Relaxed surfaces of InSe (C2/m)

Miller indices refer to the conventional cell with roughly a = 17.6 Å, b = 4.0 Å, c = 10.5 Å, beta = 103.6°. A slab's termination, or an adsorbate's site, needn't be the most stable one. Unless it was free, the lattice is the bulk crystal's, which may come from another functional.

A (20-1) slab (12 In and 12 Se atoms), relaxed in r2SCAN+rVV10:
24
Lattice="4.0114 0 0 2.0057 12.2461 0 0 0 27.2917" pbc="T T F"
Se 4.011 5.71 7.171
Se 2.006 2.014 8.108
Se 2.006 9.351 8.211
In 2.006 4.64 8.538
In 4.011 7.741 8.872
In 4.011 1.348 9.732
In 2.006 10.884 10.423
In 2.006 4.5 11.292
In 4.011 7.585 11.628
Se 4.011 2.889 11.939
Se 4.011 10.207 12.046
Se 2.006 6.521 12.992
Se 2.006 0.83 14.299
Se 2.006 9.391 15.246
Se 4.011 4.463 15.353
In 2.006 12.012 15.664
In 2.006 2.852 16
In 4.011 8.713 16.868
In 4.011 6.004 17.56
In 2.006 11.857 18.419
In 2.006 2.712 18.754
Se 4.011 10.246 19.081
Se 2.006 5.338 19.184
Se 4.011 1.642 20.121
